Relaxed structures from a DFT study of CH3N(CH2)CH3 adsorbed on Ni(111)

They can include metastable forms and reference structures, such as a clean host or a free molecule. Learned potentials proposed many of the starting structures, and made any amorphous part.

A slab (C3H8NNi64, net moment 38.9 μB), relaxed in rev-vdW-DF2 with the first 32 atoms held:
76
Lattice="9.8909 0 0 -4.9455 8.5658 0 0 0 22.5" pbc="T T F"
Ni 0 0 6
Ni 2.473 0 6
Ni 4.946 0 6
Ni 7.418 0 6
Ni -1.236 2.141 6
Ni 1.236 2.141 6
Ni 3.709 2.141 6
Ni 6.182 2.141 6
Ni -2.473 4.283 6
Ni 0 4.283 6
Ni 2.473 4.283 6
Ni 4.946 4.283 6
Ni -3.709 6.424 6
Ni -1.236 6.424 6
Ni 1.236 6.424 6
Ni 3.709 6.424 6
Ni 0 1.428 8.019
Ni 2.473 1.428 8.019
Ni 4.946 1.428 8.019
Ni 7.418 1.428 8.019
Ni -1.236 3.569 8.019
Ni 1.236 3.569 8.019
Ni 3.709 3.569 8.019
Ni 6.182 3.569 8.019
Ni -2.473 5.71 8.019
Ni 0 5.71 8.019
Ni 2.473 5.71 8.019
Ni 4.946 5.71 8.019
Ni -3.709 7.852 8.019
Ni -1.236 7.852 8.019
Ni 1.236 7.852 8.019
Ni 3.709 7.852 8.019
Ni 1.244 0.71 10.029
Ni 3.719 0.711 10.021
Ni 6.186 0.73 10.049
Ni 8.658 0.708 10.022
Ni 0.007 2.856 10.022
Ni 2.479 2.856 10.021
Ni 7.42 2.854 10.038
Ni -1.248 4.985 10.049
Ni 1.24 4.998 10.024
Ni -2.465 7.131 10.021
Ni 0.005 7.136 10.028
Ni 2.474 7.135 10.024
Ni 4.948 7.133 10.021
Ni 4.956 2.863 10.056
Ni 3.731 4.984 10.058
Ni 6.181 4.984 10.056
Ni -1.186 2.112 12.002
Ni 1.245 2.135 12.025
Ni 3.69 2.114 11.993
Ni 0.016 4.279 12.023
Ni 2.455 4.283 12.015
Ni -1.23 6.422 12.024
Ni 1.236 6.425 12.029
Ni 3.7 6.439 12.015
Ni -3.695 6.454 11.993
Ni -4.935 8.561 12.025
Ni -2.463 8.56 12.028
Ni 0.006 8.562 12.024
Ni 2.484 8.554 12.023
Ni 6.216 2.139 12.099
Ni -2.454 4.255 12.099
Ni 4.907 4.305 12.178
C 6.47 3.401 13.751
N 5.24 4.114 14.138
H 6.481 2.366 14.161
H 7.374 3.911 14.156
H 4.124 2.324 14.354
H 6.238 5.972 14.355
C 4.288 3.271 14.892
C 5.497 5.358 14.892
H 3.33 3.799 14.979
H 4.563 5.928 14.977
H 4.695 3.055 15.898
H 5.885 5.113 15.899

A slab (C3H8NNi64, net moment 38.9 μB), relaxed in rev-vdW-DF2 with the first 32 atoms held:
76
Lattice="9.8909 0 0 -4.9455 8.5658 0 0 0 22.5" pbc="T T F"
Ni 0 0 6
Ni 2.473 0 6
Ni 4.946 0 6
Ni 7.418 0 6
Ni -1.236 2.141 6
Ni 1.236 2.141 6
Ni 3.709 2.141 6
Ni 6.182 2.141 6
Ni -2.473 4.283 6
Ni 0 4.283 6
Ni 2.473 4.283 6
Ni 4.946 4.283 6
Ni -3.709 6.424 6
Ni -1.236 6.424 6
Ni 1.236 6.424 6
Ni 3.709 6.424 6
Ni 0 1.428 8.019
Ni 2.473 1.428 8.019
Ni 4.946 1.428 8.019
Ni 7.418 1.428 8.019
Ni -1.236 3.569 8.019
Ni 1.236 3.569 8.019
Ni 3.709 3.569 8.019
Ni 6.182 3.569 8.019
Ni -2.473 5.71 8.019
Ni 0 5.71 8.019
Ni 2.473 5.71 8.019
Ni 4.946 5.71 8.019
Ni -3.709 7.852 8.019
Ni -1.236 7.852 8.019
Ni 1.236 7.852 8.019
Ni 3.709 7.852 8.019
Ni 1.228 0.703 10.037
Ni 3.713 0.709 10.02
Ni 6.193 0.714 10.025
Ni 0.003 2.849 10.028
Ni 2.478 2.847 10.028
Ni 4.955 2.854 10.024
Ni 7.425 2.852 10.03
Ni -1.233 4.992 10.026
Ni 1.241 4.993 10.03
Ni 3.716 4.993 10.02
Ni 0.001 7.138 10.023
Ni 2.478 7.139 10.018
Ni 8.676 0.701 10.052
Ni 6.188 5.016 10.066
Ni -2.484 7.127 10.051
Ni 4.962 7.136 10.059
Ni 2.507 0.024 11.989
Ni 4.958 -0.001 12.021
Ni -1.229 2.136 12.028
Ni 1.241 2.146 12.018
Ni 3.721 2.142 12.027
Ni 6.19 2.138 12.03
Ni -2.46 4.273 12.027
Ni 0.006 4.276 12.03
Ni 2.47 4.272 12.024
Ni 4.943 4.263 12.007
Ni -1.212 6.414 12.005
Ni 1.234 6.42 12.025
Ni 3.674 6.407 11.987
Ni 2.471 8.564 12.018
Ni 6.182 6.422 12.221
Ni -4.925 8.542 12.177
C -4.596 8.078 14.044
N -3.904 6.781 14.197
H 4.172 5.703 14.404
H -1.998 7.683 14.418
H 0.952 0.324 14.477
H 4.298 8.045 14.507
H 5.644 4.8 14.861
C 5.151 5.781 14.901
H -2.075 5.957 14.874
C -2.613 6.915 14.911
H 5.008 6.091 15.952
H -2.798 7.205 15.962
